Relaxed structures from a DFT study of the etch step (*O)2SiF2 + CH2F2(g) → (*O)SiF3 + *OCH2F (CH2F2 breaking the Si-O back bond; once the site has reacted with 1 HF) on α-cristobalite SiO2(101) with 4.9 single silanols per nm²

They can include metastable forms, forms that only their symmetry keeps from distorting, and reference structures, such as a clean host or a free molecule. Many lattices were held, and may come from another functional. Learned potentials proposed many of the starting structures, and made any amorphous part.

A slab (1 C, 4 F, 18 H, 63 O and 32 Si atoms), relaxed in r2SCAN+rVV10 with the first 40 atoms held:
118
Lattice="12.8567 0 0 -2.0524 12.6918 0 0 0 22.5" pbc="T T F"
H 7.08 2.814 6
H 3.353 5.987 6
H -0.375 9.16 6
H 8.755 12.333 6
H 1.73 0.184 6.474
H 10.859 3.357 6.474
H 7.132 6.53 6.474
H 3.405 9.703 6.474
O 5.86 1.102 7.332
O 2.133 4.275 7.332
O 11.262 7.448 7.332
O 7.535 10.621 7.332
Si 6.589 2.542 7.355
Si 2.862 5.715 7.355
Si -0.866 8.888 7.355
Si 8.264 12.061 7.355
Si 2.254 0.295 7.843
O 9.267 0.518 7.774
Si 11.383 3.467 7.843
O 5.539 3.691 7.774
Si 7.656 6.64 7.843
O 1.812 6.864 7.774
Si 3.929 9.813 7.843
O 10.941 10.037 7.774
O 0 2.816 7.898
O 9.129 5.989 7.898
O 5.402 9.162 7.898
O 1.675 12.335 7.898
Si 5.232 0.017 8.345
O 2.383 1.84 8.29
Si 1.505 3.19 8.345
O 11.512 5.013 8.29
Si 10.634 6.363 8.345
O 7.785 8.186 8.29
Si 6.907 9.536 8.345
O 4.058 11.358 8.29
O 7.806 2.577 8.414
O 4.078 5.75 8.414
O 0.351 8.923 8.414
O 9.481 12.096 8.414
Si 9.1 1.718 8.846
Si 5.381 4.895 8.848
O 10.408 2.665 8.87
O 6.679 5.854 8.863
Si 1.648 8.065 8.854
O 2.952 9.021 8.864
Si 10.779 11.239 8.851
O -0.771 12.191 8.865
O 1.546 3.823 9.827
O 10.641 7.034 9.814
O 6.99 10.151 9.824
O 5.277 0.61 9.854
O 8.844 1.103 10.328
O 5.213 4.31 10.338
O 1.443 7.498 10.352
O 10.569 10.691 10.354
H 5.385 11.939 10.741
Si 4.602 0.475 11.321
O 0.044 2.218 11.255
Si 0.874 3.609 11.276
O 9.151 5.456 11.261
Si 9.982 6.842 11.275
O 5.417 8.613 11.323
Si 6.264 9.989 11.255
O 5.245 11.246 11.399
O 1.793 11.743 11.393
O 3.579 1.699 11.574
O -0.128 4.84 11.569
O 8.991 8.072 11.617
Si 9.403 1.423 11.822
Si 5.703 4.558 11.863
Si 1.931 7.698 11.885
Si 11.064 10.925 11.878
O 10.835 0.705 12.011
O 9.598 3.004 12.041
O 7.165 3.918 12.116
O 3.406 7.075 12.084
O -0.33 10.275 12.075
O 5.822 6.135 12.196
Si 12.361 1.155 12.345
Si 8.713 4.329 12.342
O 2.036 9.261 12.282
O -1.676 12.49 12.266
O 5.751 0.61 12.447
O 2.013 3.603 12.422
O 11.167 6.822 12.374
Si 4.943 7.474 12.378
O 7.397 10.011 12.407
Si 1.207 10.643 12.422
Si -0.387 5.935 12.736
Si 3.377 2.801 12.764
O 4.635 3.82 12.814
Si 8.747 9.181 12.778
O 8.377 0.802 12.9
O 0.892 6.923 12.853
O 10.002 10.198 12.857
Si 6.94 0.418 13.49
O 12.476 1.902 13.783
O 8.926 4.855 13.854
O 5.227 7.986 13.897
O 1.396 11.291 13.896
O -0.751 5.184 14.132
F 4.928 11.661 14.116
H 8.1 11.894 14.072
O 3.184 2.119 14.215
H 9.832 5.012 14.156
H 4.898 8.853 14.154
H -0.378 4.304 14.273
O 8.599 8.543 14.257
H 7.82 8.001 14.425
H 12.29 1.36 14.56
F 6.61 1.377 14.7
H 3.976 1.849 14.688
H 1.003 10.857 14.656
C 8.236 11.909 15.154
F 9.474 12.463 15.427
H 8.2 10.925 15.625
F 9.351 0.027 15.709

A slab (1 C, 4 F, 18 H, 63 O and 32 Si atoms), relaxed in r2SCAN+rVV10 with the first 40 atoms held:
118
Lattice="12.8567 0 0 -2.0524 12.6918 0 0 0 22.5" pbc="T T F"
H 7.08 2.814 6
H 3.353 5.987 6
H -0.375 9.16 6
H 8.755 12.333 6
H 1.73 0.184 6.474
H 10.859 3.357 6.474
H 7.132 6.53 6.474
H 3.405 9.703 6.474
O 5.86 1.102 7.332
O 2.133 4.275 7.332
O 11.262 7.448 7.332
O 7.535 10.621 7.332
Si 6.589 2.542 7.355
Si 2.862 5.715 7.355
Si -0.866 8.888 7.355
Si 8.264 12.061 7.355
Si 2.254 0.295 7.843
O 9.267 0.518 7.774
Si 11.383 3.467 7.843
O 5.539 3.691 7.774
Si 7.656 6.64 7.843
O 1.812 6.864 7.774
Si 3.929 9.813 7.843
O 10.941 10.037 7.774
O 0 2.816 7.898
O 9.129 5.989 7.898
O 5.402 9.162 7.898
O 1.675 12.335 7.898
Si 5.232 0.017 8.345
O 2.383 1.84 8.29
Si 1.505 3.19 8.345
O 11.512 5.013 8.29
Si 10.634 6.363 8.345
O 7.785 8.186 8.29
Si 6.907 9.536 8.345
O 4.058 11.358 8.29
O 7.806 2.577 8.414
O 4.078 5.75 8.414
O 0.351 8.923 8.414
O 9.481 12.096 8.414
Si 10.778 11.238 8.844
Si 9.104 1.718 8.851
O 10.41 2.67 8.871
Si 5.376 4.892 8.858
O 6.683 5.841 8.868
Si 1.647 8.063 8.852
O 2.951 9.021 8.868
O -0.77 12.191 8.867
O 1.565 3.948 9.759
O 10.666 6.998 9.827
O 6.952 10.157 9.83
O 5.226 0.603 9.867
O 1.426 7.482 10.341
O 10.56 10.656 10.329
O 8.915 1.137 10.359
O 5.187 4.305 10.358
O 0.498 2.082 11.155
Si 1.008 3.614 11.221
O 5.634 8.35 11.222
O 9.339 5.271 11.275
Si 10.076 6.712 11.3
Si 6.335 9.81 11.285
Si 4.648 0.393 11.354
O 1.941 11.626 11.514
O -0.152 4.645 11.641
O 3.57 1.54 11.736
O 9.046 7.886 11.695
O 5.183 10.865 11.704
O 11.169 0.819 11.762
Si 9.646 1.325 11.788
Si -1.687 10.795 11.819
Si 5.763 4.437 11.872
O 3.481 6.963 11.921
Si 1.995 7.587 11.853
O -0.229 10.105 11.873
H 5.516 11.748 11.922
O 7.244 3.818 11.979
Si -0.172 1.081 12.235
O -1.473 12.348 12.232
O 9.63 2.852 12.276
O 2.226 3.781 12.264
O 5.845 5.974 12.347
Si 4.998 7.346 12.326
O 2.121 9.127 12.341
O 5.892 0.577 12.416
Si 8.76 4.216 12.366
O 11.282 6.739 12.375
O 7.538 9.882 12.365
Si 1.24 10.481 12.432
O 8.87 0.305 12.834
Si 3.39 2.793 12.764
Si -0.314 5.813 12.767
O 1.011 6.74 12.818
Si 8.868 9.062 12.8
O 10.14 10.065 12.821
O 4.797 3.579 12.86
O -0.113 1.777 13.706
H 8.558 12.252 13.682
O 5.142 7.982 13.815
O 8.81 4.848 13.854
C 7.514 12.447 13.931
Si 6.225 0.579 13.968
H 4.718 8.83 13.978
O 1.072 10.974 13.963
H 0.764 1.793 14.121
O 2.826 2.295 14.208
O -0.667 5.127 14.196
H 7 11.543 14.245
H -0.409 4.206 14.314
H 9.676 5.005 14.251
O 8.731 8.497 14.306
F 7.006 1.837 14.442
H 1.707 11.549 14.393
H 7.988 7.916 14.497
F 4.821 11.933 14.465
F 4.851 0.576 14.793
H 3.396 1.748 14.757
F 9.539 0.66 14.969

A slab (1 C, 4 F, 18 H, 63 O and 32 Si atoms), relaxed in r2SCAN+rVV10 with the first 40 atoms held:
118
Lattice="12.8567 0 0 -2.0524 12.6918 0 0 0 22.5" pbc="T T F"
H 7.08 2.814 6
H 3.353 5.987 6
H -0.375 9.16 6
H 8.755 12.333 6
H 1.73 0.184 6.474
H 10.859 3.357 6.474
H 7.132 6.53 6.474
H 3.405 9.703 6.474
O 5.86 1.102 7.332
O 2.133 4.275 7.332
O 11.262 7.448 7.332
O 7.535 10.621 7.332
Si 6.589 2.542 7.355
Si 2.862 5.715 7.355
Si -0.866 8.888 7.355
Si 8.264 12.061 7.355
Si 2.254 0.295 7.843
O 9.267 0.518 7.774
Si 11.383 3.467 7.843
O 5.539 3.691 7.774
Si 7.656 6.64 7.843
O 1.812 6.864 7.774
Si 3.929 9.813 7.843
O 10.941 10.037 7.774
O 0 2.816 7.898
O 9.129 5.989 7.898
O 5.402 9.162 7.898
O 1.675 12.335 7.898
Si 5.232 0.017 8.345
O 2.383 1.84 8.29
Si 1.505 3.19 8.345
O 11.512 5.013 8.29
Si 10.634 6.363 8.345
O 7.785 8.186 8.29
Si 6.907 9.536 8.345
O 4.058 11.358 8.29
O 7.806 2.577 8.414
O 4.078 5.75 8.414
O 0.351 8.923 8.414
O 9.481 12.096 8.414
Si 9.107 1.721 8.85
O 10.409 2.673 8.868
Si 5.378 4.892 8.851
O 6.679 5.847 8.863
Si 1.65 8.066 8.855
O 2.952 9.025 8.863
Si 10.778 11.236 8.85
O -0.773 12.19 8.864
O 1.51 3.853 9.815
O 10.648 7.03 9.812
O 6.959 10.156 9.825
O 5.288 0.616 9.851
O 5.189 4.291 10.336
O 10.562 10.658 10.339
O 8.91 1.134 10.354
O 1.461 7.504 10.356
H 5.324 11.914 10.72
O 0.04 2.233 11.248
Si 4.575 0.494 11.296
Si 0.829 3.648 11.259
O 9.101 5.489 11.252
Si 9.958 6.864 11.258
Si 6.243 9.997 11.267
O 5.453 8.592 11.357
O 5.201 11.24 11.401
O 1.745 11.776 11.366
O 3.538 1.718 11.512
O -0.184 4.861 11.585
O 8.982 8.111 11.566
Si 9.416 1.47 11.865
Si 5.666 4.544 11.865
Si 1.932 7.723 11.893
Si 11.059 10.903 11.861
O 9.579 3.056 12.11
O 7.135 3.915 12.114
O 3.396 7.098 12.132
O -0.332 10.266 12.067
O 10.853 0.808 12.166
O 5.787 6.116 12.183
O -1.663 12.48 12.18
Si 8.668 4.375 12.347
O 2.039 9.291 12.275
Si 12.418 1.159 12.369
O 1.993 3.673 12.383
O 11.123 6.853 12.378
Si 4.94 7.476 12.423
O 7.399 10.075 12.395
Si 1.2 10.661 12.405
O 5.691 0.656 12.451
Si 3.319 2.807 12.704
Si -0.419 5.979 12.743
Si 8.716 9.201 12.742
O 4.605 3.779 12.82
O 0.861 6.965 12.837
O 8.343 0.837 12.887
O 10.001 10.184 12.853
Si 6.901 0.474 13.476
O 8.87 4.966 13.844
O -0.192 1.779 13.853
O 5.101 8.007 13.939
O 1.376 11.337 13.876
O 2.956 2.065 14.107
O 8.363 8.459 14.144
F 4.859 11.747 14.146
H 0.724 1.766 14.171
O -0.772 5.293 14.166
H 9.723 4.816 14.277
H 5.991 8.21 14.254
H 3.537 1.371 14.434
H -0.415 4.432 14.406
H 8.817 7.637 14.361
H 1.426 10.755 14.638
F 6.615 1.483 14.662
H 10.365 1.483 15.113
H 8.832 2.463 15.39
F 10.586 3.415 15.592
C 9.858 2.251 15.702
F 9.861 1.887 17.008

A slab (1 C, 4 F, 18 H, 63 O and 32 Si atoms), relaxed in r2SCAN+rVV10 with the first 40 atoms held:
118
Lattice="12.8567 0 0 -2.0524 12.6918 0 0 0 22.5" pbc="T T F"
H 7.08 2.814 6
H 3.353 5.987 6
H -0.375 9.16 6
H 8.755 12.333 6
H 1.73 0.184 6.474
H 10.859 3.357 6.474
H 7.132 6.53 6.474
H 3.405 9.703 6.474
O 5.86 1.102 7.332
O 2.133 4.275 7.332
O 11.262 7.448 7.332
O 7.535 10.621 7.332
Si 6.589 2.542 7.355
Si 2.862 5.715 7.355
Si -0.866 8.888 7.355
Si 8.264 12.061 7.355
Si 2.254 0.295 7.843
O 9.267 0.518 7.774
Si 11.383 3.467 7.843
O 5.539 3.691 7.774
Si 7.656 6.64 7.843
O 1.812 6.864 7.774
Si 3.929 9.813 7.843
O 10.941 10.037 7.774
O 0 2.816 7.898
O 9.129 5.989 7.898
O 5.402 9.162 7.898
O 1.675 12.335 7.898
Si 5.232 0.017 8.345
O 2.383 1.84 8.29
Si 1.505 3.19 8.345
O 11.512 5.013 8.29
Si 10.634 6.363 8.345
O 7.785 8.186 8.29
Si 6.907 9.536 8.345
O 4.058 11.358 8.29
O 7.806 2.577 8.414
O 4.078 5.75 8.414
O 0.351 8.923 8.414
O 9.481 12.096 8.414
Si 9.107 1.721 8.849
O 10.408 2.674 8.867
Si 5.379 4.892 8.851
O 6.678 5.85 8.862
Si 1.65 8.065 8.857
O 2.952 9.023 8.863
Si 10.779 11.239 8.853
O -0.771 12.19 8.864
O 1.517 3.847 9.814
O 10.65 7.036 9.81
O 6.953 10.149 9.828
O 5.275 0.612 9.855
O 8.91 1.126 10.348
O 5.2 4.289 10.336
O 1.452 7.503 10.358
O 10.56 10.688 10.353
H 5.362 11.968 10.798
O 0.016 2.216 11.221
Si 0.812 3.628 11.244
O 9.059 5.496 11.206
Si 9.933 6.858 11.24
Si 4.56 0.491 11.301
O 5.408 8.598 11.347
Si 6.213 9.995 11.257
O 5.177 11.236 11.4
O 1.731 11.77 11.376
O 3.52 1.716 11.511
O -0.205 4.848 11.54
O 8.961 8.106 11.552
Si 9.397 1.493 11.86
Si 5.65 4.552 11.871
Si 1.897 7.713 11.904
Si 11.033 10.926 11.885
O 9.567 3.082 12.059
O -0.36 10.289 12.1
O 10.825 0.827 12.188
O 7.119 3.938 12.16
O 5.76 6.128 12.177
O 3.363 7.099 12.162
O -1.702 12.496 12.246
Si 8.659 4.394 12.329
O 1.991 9.279 12.296
Si 12.388 1.187 12.388
O 1.963 3.661 12.381
O 11.083 6.817 12.379
Si 4.91 7.483 12.422
O 7.368 10.059 12.393
Si 1.179 10.666 12.422
O 5.665 0.653 12.465
Si 3.298 2.807 12.701
Si -0.452 5.941 12.714
Si 8.694 9.191 12.727
O 4.577 3.791 12.811
O 0.82 6.935 12.833
O 9.969 10.178 12.847
O 8.298 0.88 12.859
Si 6.874 0.563 13.505
O -0.2 1.906 13.823
O 8.933 5.006 13.809
O 5.1 8.023 13.933
O 1.377 11.343 13.889
O 2.952 2.075 14.113
H 9.85 4.971 14.12
O -0.817 5.181 14.108
O 8.337 8.452 14.134
H 0.686 1.789 14.196
H 6.003 8.197 14.23
F 4.864 11.855 14.223
H -0.438 4.305 14.257
H 8.768 7.614 14.336
H 7.516 11.612 14.276
H 3.56 1.413 14.456
F 6.556 1.617 14.632
H 1.395 10.767 14.657
F 9.233 12.107 15.184
C 7.883 11.921 15.257
F 9.362 0.425 15.582
H 7.672 11.204 16.055

A slab (1 C, 4 F, 18 H, 63 O and 32 Si atoms), relaxed in r2SCAN+rVV10 with the first 40 atoms held:
118
Lattice="12.8567 0 0 -2.0524 12.6918 0 0 0 22.5" pbc="T T F"
H 7.08 2.814 6
H 3.353 5.987 6
H -0.375 9.16 6
H 8.755 12.333 6
H 1.73 0.184 6.474
H 10.859 3.357 6.474
H 7.132 6.53 6.474
H 3.405 9.703 6.474
O 5.86 1.102 7.332
O 2.133 4.275 7.332
O 11.262 7.448 7.332
O 7.535 10.621 7.332
Si 6.589 2.542 7.355
Si 2.862 5.715 7.355
Si -0.866 8.888 7.355
Si 8.264 12.061 7.355
Si 2.254 0.295 7.843
O 9.267 0.518 7.774
Si 11.383 3.467 7.843
O 5.539 3.691 7.774
Si 7.656 6.64 7.843
O 1.812 6.864 7.774
Si 3.929 9.813 7.843
O 10.941 10.037 7.774
O 0 2.816 7.898
O 9.129 5.989 7.898
O 5.402 9.162 7.898
O 1.675 12.335 7.898
Si 5.232 0.017 8.345
O 2.383 1.84 8.29
Si 1.505 3.19 8.345
O 11.512 5.013 8.29
Si 10.634 6.363 8.345
O 7.785 8.186 8.29
Si 6.907 9.536 8.345
O 4.058 11.358 8.29
O 7.806 2.577 8.414
O 4.078 5.75 8.414
O 0.351 8.923 8.414
O 9.481 12.096 8.414
Si 9.105 1.719 8.849
O 10.408 2.671 8.868
Si 5.38 4.893 8.852
O 6.679 5.85 8.861
Si 1.65 8.066 8.854
O 2.952 9.023 8.863
Si 10.779 11.237 8.851
O -0.773 12.192 8.864
O 5.272 0.625 9.847
O 1.516 3.854 9.814
O 10.646 7.037 9.81
O 6.961 10.155 9.825
O 8.899 1.118 10.347
O 5.211 4.299 10.343
O 10.572 10.662 10.343
O 1.452 7.5 10.353
H 5.36 11.969 10.761
O 0.012 2.256 11.241
O 9.072 5.516 11.24
Si 9.938 6.883 11.248
Si 4.568 0.513 11.299
Si 0.82 3.659 11.251
Si 6.231 10.015 11.263
O 5.433 8.616 11.364
O 5.189 11.255 11.387
O 1.732 11.797 11.379
O 3.53 1.741 11.515
O -0.184 4.887 11.555
O 8.979 8.14 11.558
Si 9.398 1.483 11.855
Si 5.667 4.568 11.878
Si 1.923 7.729 11.888
Si 11.058 10.924 11.867
O 9.571 3.074 12.042
O 3.383 7.099 12.133
O -0.333 10.298 12.097
O 10.835 0.822 12.168
O 7.133 3.949 12.172
O 5.781 6.144 12.183
O -1.677 12.505 12.174
Si 8.677 4.391 12.341
O 2.034 9.297 12.255
O 5.696 0.687 12.435
Si 12.4 1.18 12.363
O 1.97 3.678 12.39
O 11.098 6.853 12.38
Si 4.923 7.495 12.426
O 7.387 10.095 12.393
Si 1.207 10.673 12.42
Si 3.312 2.829 12.707
Si -0.433 5.992 12.718
Si 8.707 9.226 12.737
O 4.589 3.814 12.819
O 0.845 6.974 12.837
O 8.326 0.877 12.892
O 9.989 10.213 12.853
Si 6.882 0.541 13.498
O -0.209 1.801 13.847
O 8.968 4.956 13.835
O 5.064 8.027 13.943
O 1.405 11.298 13.907
O 2.962 2.102 14.12
H 9.896 4.968 14.116
O -0.813 5.26 14.124
O 8.354 8.484 14.138
H 0.696 1.745 14.187
F 4.814 11.814 14.168
H 5.943 8.263 14.265
H -0.293 4.499 14.403
H 8.818 7.673 14.37
H 3.613 1.52 14.523
F 6.553 1.581 14.637
H 1.76 10.725 14.592
H 10.628 0.002 14.852
H 10.133 1.752 15.048
C 10.203 0.763 15.511
F 8.951 0.366 15.885
F 10.968 0.858 16.631

A slab (1 C, 4 F, 18 H, 63 O and 32 Si atoms), relaxed in r2SCAN+rVV10 with the first 40 atoms held:
118
Lattice="12.8567 0 0 -2.0524 12.6918 0 0 0 22.5" pbc="T T F"
H 7.08 2.814 6
H 3.353 5.987 6
H -0.375 9.16 6
H 8.755 12.333 6
H 1.73 0.184 6.474
H 10.859 3.357 6.474
H 7.132 6.53 6.474
H 3.405 9.703 6.474
O 5.86 1.102 7.332
O 2.133 4.275 7.332
O 11.262 7.448 7.332
O 7.535 10.621 7.332
Si 6.589 2.542 7.355
Si 2.862 5.715 7.355
Si -0.866 8.888 7.355
Si 8.264 12.061 7.355
Si 2.254 0.295 7.843
O 9.267 0.518 7.774
Si 11.383 3.467 7.843
O 5.539 3.691 7.774
Si 7.656 6.64 7.843
O 1.812 6.864 7.774
Si 3.929 9.813 7.843
O 10.941 10.037 7.774
O 0 2.816 7.898
O 9.129 5.989 7.898
O 5.402 9.162 7.898
O 1.675 12.335 7.898
Si 5.232 0.017 8.345
O 2.383 1.84 8.29
Si 1.505 3.19 8.345
O 11.512 5.013 8.29
Si 10.634 6.363 8.345
O 7.785 8.186 8.29
Si 6.907 9.536 8.345
O 4.058 11.358 8.29
O 7.806 2.577 8.414
O 4.078 5.75 8.414
O 0.351 8.923 8.414
O 9.481 12.096 8.414
Si 10.779 11.24 8.849
Si 9.106 1.719 8.85
O 10.407 2.672 8.867
Si 5.378 4.894 8.852
O 6.679 5.849 8.863
Si 1.648 8.065 8.855
O 2.953 9.021 8.864
O -0.77 12.19 8.864
O 1.534 3.853 9.81
O 10.631 7.028 9.816
O 6.977 10.141 9.83
O 5.284 0.603 9.858
O 8.906 1.113 10.345
O 5.186 4.309 10.343
O 10.564 10.688 10.348
O 1.432 7.51 10.355
H 5.383 11.932 10.765
O 0.035 2.204 11.185
Si 0.831 3.616 11.237
Si 4.593 0.459 11.315
O 9.083 5.483 11.254
Si 9.949 6.85 11.268
O 5.405 8.589 11.331
Si 6.243 9.971 11.257
O 5.212 11.22 11.395
O 1.788 11.724 11.388
O 3.545 1.671 11.541
O -0.188 4.826 11.547
O 8.979 8.098 11.601
Si 9.412 1.466 11.855
Si 5.656 4.535 11.879
Si 1.9 7.69 11.896
Si 11.053 10.931 11.872
O 9.571 3.052 12.06
O 7.122 3.907 12.123
O 3.374 7.07 12.097
O -0.346 10.27 12.076
O 10.852 0.803 12.151
O 5.767 6.107 12.233
O -1.658 12.501 12.231
Si 8.659 4.361 12.346
O 2.005 9.248 12.326
Si 12.411 1.182 12.357
O 1.981 3.627 12.374
O 11.124 6.808 12.377
Si 4.912 7.464 12.395
O 7.372 10.004 12.413
Si 1.188 10.639 12.426
O 5.709 0.613 12.47
Si 3.313 2.778 12.715
Si -0.431 5.915 12.727
O 4.591 3.764 12.818
O 0.851 6.9 12.841
Si 8.737 9.194 12.776
O 9.981 10.224 12.847
O 8.342 0.825 12.873
Si 6.922 0.451 13.5
O -0.197 1.92 13.786
O 8.849 4.912 13.852
O 5.191 7.985 13.91
O 1.358 11.328 13.892
O 2.964 2.065 14.134
O -0.783 5.155 14.119
H 4.906 8.872 14.149
F 4.914 11.695 14.13
H 7.888 11.76 14.099
H 0.674 1.792 14.189
H -0.474 4.247 14.228
H 9.749 5.061 14.174
O 8.614 8.54 14.248
H 7.869 7.953 14.417
H 3.583 1.422 14.493
F 6.599 1.421 14.698
H 1.043 10.847 14.661
C 8.078 11.88 15.167
F 9.374 12.267 15.342
F 9.326 0.186 15.639
H 7.9 10.975 15.754

A slab (2 F, 16 H, 63 O and 32 Si atoms), relaxed in r2SCAN+rVV10 with the first 40 atoms held:
113
Lattice="12.8567 0 0 -2.0524 12.6918 0 0 0 22.5" pbc="T T F"
H 7.08 2.814 6
H 3.353 5.987 6
H -0.375 9.16 6
H 8.755 12.333 6
H 1.73 0.184 6.474
H 10.859 3.357 6.474
H 7.132 6.53 6.474
H 3.405 9.703 6.474
O 5.86 1.102 7.332
O 2.133 4.275 7.332
O 11.262 7.448 7.332
O 7.535 10.621 7.332
Si 6.589 2.542 7.355
Si 2.862 5.715 7.355
Si -0.866 8.888 7.355
Si 8.264 12.061 7.355
Si 2.254 0.295 7.843
O 9.267 0.518 7.774
Si 11.383 3.467 7.843
O 5.539 3.691 7.774
Si 7.656 6.64 7.843
O 1.812 6.864 7.774
Si 3.929 9.813 7.843
O 10.941 10.037 7.774
O 0 2.816 7.898
O 9.129 5.989 7.898
O 5.402 9.162 7.898
O 1.675 12.335 7.898
Si 5.232 0.017 8.345
O 2.383 1.84 8.29
Si 1.505 3.19 8.345
O 11.512 5.013 8.29
Si 10.634 6.363 8.345
O 7.785 8.186 8.29
Si 6.907 9.536 8.345
O 4.058 11.358 8.29
O 7.806 2.577 8.414
O 4.078 5.75 8.414
O 0.351 8.923 8.414
O 9.481 12.096 8.414
Si 9.106 1.719 8.85
O 10.408 2.672 8.867
Si 5.379 4.893 8.852
O 6.679 5.85 8.862
Si 1.65 8.065 8.854
O 2.952 9.023 8.864
Si 10.779 11.238 8.852
O -0.772 12.191 8.864
O 5.273 0.622 9.849
O 1.519 3.857 9.811
O 10.65 7.035 9.811
O 6.953 10.151 9.828
O 8.906 1.121 10.349
O 5.203 4.296 10.341
O 10.57 10.672 10.348
O 1.45 7.5 10.354
H 5.365 11.968 10.781
O 0.023 2.242 11.229
Si 0.817 3.653 11.243
O 9.058 5.516 11.226
Si 9.933 6.877 11.244
Si 4.56 0.507 11.295
Si 6.224 10.005 11.265
O 5.418 8.608 11.361
O 5.184 11.247 11.398
O 1.729 11.788 11.376
O 3.518 1.731 11.506
O -0.195 4.874 11.543
O 8.976 8.137 11.55
Si 9.403 1.49 11.859
Si 5.657 4.56 11.877
Si 1.909 7.72 11.894
Si 11.047 10.928 11.876
O 9.568 3.083 12.042
O 3.371 7.095 12.145
O -0.343 10.298 12.102
O 10.838 0.834 12.176
O 7.124 3.943 12.166
O 5.768 6.135 12.188
O -1.683 12.505 12.201
Si 8.666 4.395 12.333
O 2.018 9.289 12.269
O 5.675 0.684 12.446
Si 12.401 1.188 12.373
O 1.969 3.685 12.381
O 11.087 6.838 12.381
Si 4.913 7.489 12.427
O 7.377 10.075 12.398
Si 1.198 10.669 12.419
Si 3.3 2.821 12.697
Si -0.445 5.97 12.714
Si 8.703 9.214 12.736
O 4.582 3.797 12.817
O 0.829 6.96 12.835
O 8.316 0.882 12.878
O 9.981 10.205 12.853
Si 6.877 0.559 13.491
O -0.183 1.851 13.835
O 8.949 4.978 13.822
O 5.067 8.026 13.942
O 1.406 11.311 13.901
O 2.937 2.085 14.103
H 9.872 4.963 14.117
O -0.814 5.215 14.112
O 8.361 8.455 14.132
H 0.732 1.8 14.151
F 4.823 11.849 14.2
H -0.383 4.373 14.301
H 8.811 7.627 14.332
H 5.953 8.243 14.256
H 3.536 1.414 14.448
F 6.574 1.607 14.631
H 1.722 10.73 14.597

A slab (1 C, 4 F, 18 H, 63 O and 32 Si atoms), relaxed in r2SCAN+rVV10 with the first 40 atoms held:
118
Lattice="12.8567 0 0 -2.0524 12.6918 0 0 0 22.5" pbc="T T F"
H 7.08 2.814 6
H 3.353 5.987 6
H -0.375 9.16 6
H 8.755 12.333 6
H 1.73 0.184 6.474
H 10.859 3.357 6.474
H 7.132 6.53 6.474
H 3.405 9.703 6.474
O 5.86 1.102 7.332
O 2.133 4.275 7.332
O 11.262 7.448 7.332
O 7.535 10.621 7.332
Si 6.589 2.542 7.355
Si 2.862 5.715 7.355
Si -0.866 8.888 7.355
Si 8.264 12.061 7.355
Si 2.254 0.295 7.843
O 9.267 0.518 7.774
Si 11.383 3.467 7.843
O 5.539 3.691 7.774
Si 7.656 6.64 7.843
O 1.812 6.864 7.774
Si 3.929 9.813 7.843
O 10.941 10.037 7.774
O 0 2.816 7.898
O 9.129 5.989 7.898
O 5.402 9.162 7.898
O 1.675 12.335 7.898
Si 5.232 0.017 8.345
O 2.383 1.84 8.29
Si 1.505 3.19 8.345
O 11.512 5.013 8.29
Si 10.634 6.363 8.345
O 7.785 8.186 8.29
Si 6.907 9.536 8.345
O 4.058 11.358 8.29
O 7.806 2.577 8.414
O 4.078 5.75 8.414
O 0.351 8.923 8.414
O 9.481 12.096 8.414
Si 1.652 8.064 8.85
Si 10.78 11.237 8.85
Si 9.099 1.715 8.851
O 10.409 2.666 8.872
Si 5.38 4.892 8.856
O 6.683 5.846 8.864
O 2.952 9.022 8.865
O -0.776 12.197 8.867
O 5.21 0.658 9.836
O 1.545 3.902 9.787
O 10.674 7.02 9.817
O 6.93 10.189 9.813
O 1.465 7.463 10.337
O 10.591 10.655 10.344
O 8.885 1.131 10.357
O 5.226 4.296 10.354
Si 4.569 0.464 11.301
O 0.341 2.181 11.289
Si 0.962 3.672 11.261
O 9.287 5.341 11.253
Si 10.034 6.78 11.273
O 5.65 8.414 11.26
Si 6.274 9.909 11.267
O 1.786 11.721 11.37
O -0.142 4.791 11.62
O 9.006 7.969 11.625
O 5.068 10.914 11.602
O 3.514 1.641 11.676
O 11.068 0.748 11.815
Si 9.575 1.343 11.797
Si 2.019 7.665 11.848
Si 5.767 4.482 11.874
Si -1.718 10.825 11.858
H 5.195 11.833 11.863
O 3.49 7.029 12.018
O -0.258 10.169 12.03
O 7.248 3.861 12.08
O 9.648 2.896 12.216
O 2.143 9.229 12.214
O -1.536 12.388 12.248
O 5.846 0.617 12.326
Si 12.571 1.09 12.289
O 2.165 3.818 12.326
O 5.869 6.03 12.284
O 7.503 10.04 12.323
Si 8.784 4.263 12.356
O 11.213 6.818 12.383
Si 5.023 7.408 12.369
Si 1.267 10.57 12.394
Si -0.331 5.95 12.746
Si 8.773 9.133 12.735
Si 3.38 2.846 12.768
O 0.977 6.892 12.825
O 10.082 10.087 12.837
O 8.747 0.478 12.923
O 4.765 3.665 12.851
C 5.769 0.725 13.702
O -0.156 1.762 13.777
O 8.989 4.884 13.846
O 5.093 8.048 13.851
O 1.352 11.122 13.917
H 6.437 1.517 14.044
H 4.752 0.857 14.074
H 9.903 4.913 14.165
O -0.705 5.27 14.181
H 5.957 8.308 14.194
O 8.384 8.467 14.166
O 3.059 2.277 14.254
F 4.183 12.218 14.259
H 2.166 1.935 14.38
H 8.772 7.615 14.389
H 2.195 11.011 14.369
Si 7.013 12.658 14.41
H 12.255 1.274 14.48
H -0.14 4.557 14.494
F 10.627 0.041 14.681
F 6.591 11.188 14.708
F 8.41 0.925 15.464
